Relaxed structures from a DFT study of AlH3Cl adsorbed on W(110)

They can include metastable forms and reference structures, such as a clean host or a free molecule. Learned potentials proposed many of the starting structures, and made any amorphous part.

A slab (AlClH3W64), relaxed in rev-vdW-DF2 with the first 32 atoms held:
69
Lattice="10.9878 0 0 -3.6626 10.3594 0 0 0 25" pbc="T T F"
W 0 0 6
W 2.747 0 6
W 5.494 0 6
W 8.241 0 6
W -0.916 2.59 6
W 1.831 2.59 6
W 4.578 2.59 6
W 7.325 2.59 6
W -1.831 5.18 6
W 0.916 5.18 6
W 3.663 5.18 6
W 6.41 5.18 6
W -2.747 7.769 6
W 0 7.769 6
W 2.747 7.769 6
W 5.494 7.769 6
W 0.916 1.295 8.243
W 3.663 1.295 8.243
W 6.41 1.295 8.243
W 9.156 1.295 8.243
W 0 3.885 8.243
W 2.747 3.885 8.243
W 5.494 3.885 8.243
W 8.241 3.885 8.243
W -0.916 6.475 8.243
W 1.831 6.475 8.243
W 4.578 6.475 8.243
W 7.325 6.475 8.243
W -1.831 9.064 8.243
W 0.916 9.064 8.243
W 3.663 9.064 8.243
W 6.41 9.064 8.243
W 2.745 0.003 10.486
W 5.49 0.006 10.493
W 8.242 -0.001 10.495
W 1.821 2.596 10.496
W 4.574 2.593 10.49
W 7.318 2.591 10.493
W 10.066 2.571 10.47
W 0.904 5.188 10.475
W 3.653 5.187 10.496
W 6.406 5.181 10.486
W 9.16 5.163 10.487
W -2.735 7.761 10.496
W 0.017 7.772 10.486
W 2.763 7.782 10.47
W 5.501 7.767 10.488
W -3.658 10.354 10.488
W 9.155 1.292 12.645
W 8.223 3.881 12.64
W 0.913 9.082 12.64
W 3.665 9.067 12.645
W 0.922 1.277 12.659
W 3.661 1.304 12.661
W 6.407 1.297 12.662
W -0.002 3.856 12.715
W 2.758 3.877 12.658
W 5.484 3.883 12.661
W -0.955 6.503 12.725
W 1.858 6.487 12.714
W 4.598 6.475 12.659
W 7.31 6.475 12.664
W -1.837 9.079 12.663
W 6.414 9.061 12.655
H -0.063 3.787 14.525
H -1.013 6.542 14.544
H 1.906 6.565 14.524
Al 0.475 5.493 14.816
Cl 0.616 5.397 16.921

A slab (AlClH3W64), relaxed in rev-vdW-DF2 with the first 32 atoms held:
69
Lattice="10.9878 0 0 -3.6626 10.3594 0 0 0 25" pbc="T T F"
W 0 0 6
W 2.747 0 6
W 5.494 0 6
W 8.241 0 6
W -0.916 2.59 6
W 1.831 2.59 6
W 4.578 2.59 6
W 7.325 2.59 6
W -1.831 5.18 6
W 0.916 5.18 6
W 3.663 5.18 6
W 6.41 5.18 6
W -2.747 7.769 6
W 0 7.769 6
W 2.747 7.769 6
W 5.494 7.769 6
W 0.916 1.295 8.243
W 3.663 1.295 8.243
W 6.41 1.295 8.243
W 9.156 1.295 8.243
W 0 3.885 8.243
W 2.747 3.885 8.243
W 5.494 3.885 8.243
W 8.241 3.885 8.243
W -0.916 6.475 8.243
W 1.831 6.475 8.243
W 4.578 6.475 8.243
W 7.325 6.475 8.243
W -1.831 9.064 8.243
W 0.916 9.064 8.243
W 3.663 9.064 8.243
W 6.41 9.064 8.243
W 0.002 -0.001 10.486
W 8.23 0.01 10.496
W -0.909 2.587 10.493
W 1.837 2.586 10.492
W 4.588 2.583 10.494
W 7.331 2.608 10.468
W -1.832 5.18 10.493
W 0.92 5.174 10.493
W 3.664 5.178 10.486
W 6.405 5.186 10.484
W -0.015 7.758 10.468
W 2.734 7.776 10.496
W 5.48 7.779 10.492
W 8.234 7.772 10.484
W -0.906 10.353 10.494
W 1.841 10.353 10.476
W 9.185 1.313 12.639
W 8.239 3.892 12.643
W 1.824 6.442 12.639
W 4.578 6.449 12.646
W -0.923 6.474 12.643
W 6.434 9.073 12.646
W 0.928 1.302 12.666
W 3.658 1.298 12.665
W 6.419 1.321 12.716
W 0.005 3.882 12.663
W 2.745 3.871 12.666
W 5.488 3.893 12.655
W 7.319 6.479 12.651
W 0.894 9.046 12.716
W 3.692 9.044 12.733
W -1.84 9.067 12.655
H 6.692 1.33 14.503
H 0.979 8.783 14.502
Al 1.943 10.28 14.908
Cl 3.871 8.918 15.233
H 5.086 0.285 16.359
